Relaxed structures: ZnSe/ZnS on Zn0.4375Mg0.5625S(110)

Each layer is strained to the substrate's lattice, and an alloy is one quasirandom cell.

Bulk ZnSe, strained in its (110) plane (ZnSe), relaxed in r2SCAN+rVV10:
{"group": "Imm2", "cell": {"a": 3.907, "b": 4.065, "c": 5.526}, "sites": [["Se", "2a", 0, 0, 0.246], ["Zn", "2b", 0, 0.5, 0.004]]}

Bulk ZnS, strained in its (110) plane (ZnS), relaxed in r2SCAN+rVV10:
{"group": "Imm2", "cell": {"a": 3.723, "b": 3.907, "c": 5.526}, "sites": [["S", "2b", 0, 0.5, 0.496], ["Zn", "2a", 0, 0, 0.254]]}

A superlattice of the two layers (8 S, 8 Se and 16 Zn atoms), relaxed in r2SCAN:
32
Lattice="3.9075 0 0 0 5.526 0 0 0 31.1524" pbc="T T T"
Zn 0 0.057 0.992
Se 1.954 4.143 1.023
Se 0 1.375 3.044
Zn 1.954 2.803 3.054
Zn 0 0.031 5.077
Se 1.954 4.134 5.088
Se 0 1.367 7.111
Zn 1.954 2.79 7.117
Zn 0 0.027 9.142
Se 1.954 4.131 9.147
Se 0 1.372 11.17
Zn 1.954 2.795 11.181
Zn 0 0.039 13.203
Se 1.954 4.137 13.215
Se 0 1.379 15.236
Zn 1.954 2.82 15.268
S 1.954 4.148 17.184
Zn 0 5.466 17.214
Zn 1.954 2.724 19.044
S 0 1.389 19.051
S 1.954 4.156 20.904
Zn 0 5.496 20.915
S 0 1.396 22.776
Zn 1.954 2.736 22.77
S 1.954 4.158 24.636
Zn 0 5.498 24.64
S 0 1.392 26.507
Zn 1.954 2.732 26.499
S 1.954 4.152 28.361
Zn 0 5.487 28.368
S 0 1.386 30.228
Zn 1.954 2.704 30.198
